Relaxed surfaces of CaYPt (Pnma)

Miller indices refer to the conventional cell with roughly a = 7.3 Å, b = 4.7 Å, c = 8.9 Å. A slab's termination, or an adsorbate's site, needn't be the most stable one. Unless it was free, the lattice is the bulk crystal's, which may come from another functional.

A (101) slab (8 Ca, 8 Pt and 8 Y atoms), relaxed in r2SCAN with the first 10 atoms held:
24
Lattice="4.5651 0 0 0 11.7576 0 0 0 25.2405" pbc="T T F"
Pt 3.424 5.205 10.389
Y 1.141 3.596 10.999
Ca 3.424 1.013 11.521
Pt 3.424 9.638 11.651
Ca 1.141 7.105 11.766
Ca 3.424 4.652 13.475
Pt 1.141 2.119 13.589
Ca 1.141 10.745 13.72
Y 3.424 8.161 14.242
Pt 1.141 6.552 14.851
Ca 3.424 11.076 7.467
Ca 1.141 5.842 7.956
Pt 1.141 8.898 7.999
Y 3.424 2.93 8.457
Pt 1.141 1.433 9.143
Y 3.424 8.006 9.341
Y 1.141 10.51 10.188
Y 3.424 1.247 15.053
Y 1.141 3.752 15.899
Pt 3.424 10.324 16.098
Y 1.141 8.827 16.783
Pt 3.424 2.859 17.241
Ca 3.424 5.916 17.285
Ca 1.141 0.681 17.773
